Relaxed surfaces of MnY2Si2Be2O10 (P21/c)

Miller indices refer to the conventional cell with roughly a = 4.8 Å, b = 7.6 Å, c = 10.0 Å, beta = 90.4°. A slab's termination, or an adsorbate's site, needn't be the most stable one. Unless it was free, the lattice is the bulk crystal's, which may come from another functional.

A (001) slab (8 Be, 4 Mn, 40 O, 8 Si and 8 Y atoms), relaxed in r2SCAN+U:
68
Lattice="4.7616 0 0 0 7.4829 0 0 0 34.2092" pbc="T T F"
O 1.744 6.77 7.637
O 0.954 2.71 7.965
O 3.088 4.464 8.11
Y 0.204 0.687 8.172
Be 2.377 3.107 8.195
Si 2.503 5.868 8.727
O 3.228 2.084 9.101
O 3.785 6.665 9.35
Mn 4.742 3.896 9.4
O 1.562 5.357 10.005
O 1.222 0.596 10.076
Si 2.361 1.671 10.445
O 1.557 2.975 11.004
Be 2.263 4.428 11.207
O 3.839 4.406 11.28
Y 0.079 6.615 11.398
O 3.406 1.183 11.586
O 1.517 4.938 12.615
Y 0.061 2.944 12.839
O 1.058 0.686 12.91
Be 2.628 0.673 12.958
O 3.333 6.693 13.196
Si 2.533 5.395 13.816
O 3.303 1.61 14.123
O 3.695 4.383 14.281
Mn 0.079 0.03 14.628
O 1.208 3.097 14.864
O 1.631 5.87 15.1
Si 2.368 2.102 15.375
O 1.594 0.804 16.029
Y 0.068 4.521 16.3
Be 2.307 6.823 16.278
O 3.882 6.802 16.344
O 3.381 2.617 16.545
O 1.562 6.358 17.664
Y 0.113 0.78 17.909
O 1.061 3.061 17.864
Be 2.636 3.081 17.93
O 3.349 4.545 18.18
Si 2.575 5.844 18.834
O 3.312 2.129 19.108
O 3.735 6.839 19.345
Mn 0.102 3.771 19.58
O 1.248 0.641 19.928
O 1.64 5.351 20.085
Si 2.41 1.654 20.393
O 1.61 2.951 21.012
Be 2.315 4.414 21.251
O 3.885 4.427 21.299
Y 0.12 6.685 21.37
O 3.426 1.196 21.594
O 1.536 4.924 22.623
Y 0.103 2.874 22.811
O 1.104 0.665 22.929
Be 2.679 0.687 23.002
O 3.386 6.717 23.204
Si 2.582 5.412 23.763
O 3.72 4.338 24.132
O 3.381 1.616 24.204
Mn 0.201 0.154 24.809
O 1.158 2.924 24.859
O 1.715 5.826 25.108
Si 2.439 2.127 25.482
Y 4.739 4.428 26.037
Be 2.566 6.849 26.014
O 1.854 0.723 26.098
O 3.989 6.452 26.244
O 3.198 3.029 26.571

A (010) slab (8 Be, 4 Mn, 40 O, 8 Si and 8 Y atoms), relaxed in r2SCAN+U:
68
Lattice="4.7616 0 0 -0.0726 10.0129 0 0 0 30.7875" pbc="T T F"
O 1.524 4.167 7.871
Si 2.093 5.271 8.839
O 1.52 6.786 8.847
O 3.346 1.526 8.938
Y 4.683 3.183 9.065
O 3.664 5.232 9.188
Be 2.259 8.043 9.327
O 3.719 8.271 9.364
Mn 4.6 0.085 9.645
Be 2.579 1.663 10.315
O 1.342 4.759 10.358
O 1.008 1.752 10.475
O 1.4 8.732 10.467
Y 4.68 6.828 10.61
O 3.375 3.063 11.069
O 3.231 0.528 11.365
Si 2.37 4.229 11.533
Si 2.2 9.302 11.803
O 3.21 5.547 11.98
O 3.186 8.107 12.343
Y -0.01 1.751 12.684
O 1.434 3.676 12.733
O 0.905 6.792 12.841
O 1.047 9.757 12.833
Be 2.476 6.747 12.879
Mn 4.719 5.077 13.597
O 3.626 0.341 14.164
O 3.744 3.339 14.209
Be 2.174 3.385 14.209
O 3.184 6.507 14.339
Y 4.67 8.364 14.286
O 1.431 1.996 14.639
Si 2.454 0.837 15.149
O 1.507 4.563 15.155
Si 2.418 5.844 15.639
O 1.471 9.57 15.633
O 1.394 7.002 16.149
O 3.221 1.5 16.449
Y 4.707 3.358 16.502
O 3.589 5.348 16.624
O 3.708 8.346 16.579
Be 2.138 8.391 16.579
Mn 4.755 0.07 17.191
Be 2.513 1.74 17.909
O 0.942 1.785 17.947
O 1.083 4.75 17.955
Y -0.047 6.758 18.104
O 1.397 8.682 18.055
O 3.222 3.101 18.445
O 3.247 0.541 18.808
Si 2.237 4.296 18.985
Si 2.334 9.235 19.255
O 3.194 5.535 19.423
O 3.339 8.069 19.719
Y 4.716 1.822 20.178
O 1.437 3.725 20.321
O 0.972 6.758 20.312
O 1.306 9.766 20.43
Be 2.543 6.669 20.473
Mn 4.564 5.091 21.143
O 3.755 3.264 21.424
Be 2.296 3.037 21.461
O 3.7 0.226 21.6
Y 4.647 8.189 21.723
Si 2.13 0.265 21.949
O 1.557 1.779 21.941
O 3.31 6.532 21.85
O 1.487 9.173 22.917

A (10-2) slab (12 Be, 6 Mn, 60 O, 12 Si and 12 Y atoms), relaxed in r2SCAN+U:
102
Lattice="7.4829 0 0 0 13.8686 0 0 0 25.6134" pbc="T T F"
O 3.02 5.947 7.699
O 0.748 13.103 7.685
Mn 3.51 3.989 7.905
O 1.155 4.297 8.173
Be 4.365 6.395 8.332
O 2.855 11.516 8.261
Be 6.871 13.263 8.308
O 5.239 5.077 8.479
O 5.857 12.155 8.479
O 0.92 7.23 8.57
Si 1.643 5.801 8.655
Si 2.005 12.831 8.654
O 2.665 0.491 8.769
Y 0.947 2.193 9.02
Y 2.773 9.514 8.97
O 4.557 7.655 9.11
O 6.67 0.712 9.176
O 3.192 3.002 9.58
O 0.728 9.876 9.659
Y 6.816 8.17 9.859
Si 5.358 11.729 9.924
Y 4.481 1.096 9.959
O 6.453 3.259 10.02
Si 5.862 4.766 9.973
O 4.778 10.206 10.007
O 2.217 5.533 10.222
O 1.488 12.509 10.246
O 6.885 5.907 10.444
Be 0.628 11.128 10.608
O 4.349 12.835 10.56
Be 3.124 4.203 10.671
O 4.585 4.846 11.023
O 6.635 11.73 11.004
Mn 3.787 6.964 11.059
Mn 7.407 13.804 11.1
O 0.826 2.032 11.241
O 2.943 8.967 11.207
Be 6.828 2.748 11.546
Be 4.403 9.693 11.51
O 0.65 7.904 11.736
O 3.112 0.987 11.783
O 5.365 8.356 11.807
O 5.876 1.441 11.866
O 2.579 3.711 12.127
O 1.193 10.669 12.135
Y 0.836 5.671 12.235
Si 1.635 9.099 12.21
Si 2.117 2.145 12.275
Y 2.877 12.585 12.262
O 4.376 10.784 12.641
O 6.844 3.874 12.654
O 3.103 6.357 12.96
O 0.635 13.316 12.972
Si 5.858 8.085 13.338
Si 5.376 1.132 13.403
Y 4.578 4.56 13.379
Y 6.618 11.514 13.351
O 6.321 6.52 13.487
O 4.934 13.43 13.479
O 2.134 8.79 13.747
O 1.623 1.875 13.807
O 6.854 9.244 13.83
O 4.391 2.326 13.877
Be 0.661 0.538 14.104
Be 3.086 7.483 14.068
O 6.684 1.264 14.407
O 4.567 8.199 14.373
Mn 3.665 10.295 14.513
Mn 0.045 3.267 14.555
O 0.844 5.385 14.59
O 2.893 12.369 14.61
Be 6.866 6.028 14.943
Be 4.37 12.971 15.006
O 0.608 11.264 15.054
O 3.144 4.324 15.17
O 5.959 4.698 15.391
O 5.23 11.59 15.368
O 1.037 0.025 15.606
Si 2.12 5.465 15.64
O 2.711 6.972 15.593
Y 0.74 9.135 15.654
Si 1.617 12.37 15.69
Y 3.074 2.06 15.754
O 4.47 0.354 15.954
O 6.934 7.229 16.034
O 2.928 9.519 16.438
O 0.815 2.576 16.504
Y 6.515 0.717 16.643
Y 4.688 8.038 16.594
O 6.407 9.739 16.844
O 4.662 3.001 17.043
Si 5.385 4.43 16.958
Si 5.747 11.269 16.959
O 1.498 5.154 17.134
O 2.116 11.945 17.134
Be 0.623 3.836 17.281
Be 3.129 10.836 17.306
O 4.897 5.934 17.441
O 6.596 12.584 17.352
Mn 7.251 6.242 17.708
O 6.762 4.284 17.914
O 4.49 10.996 17.929
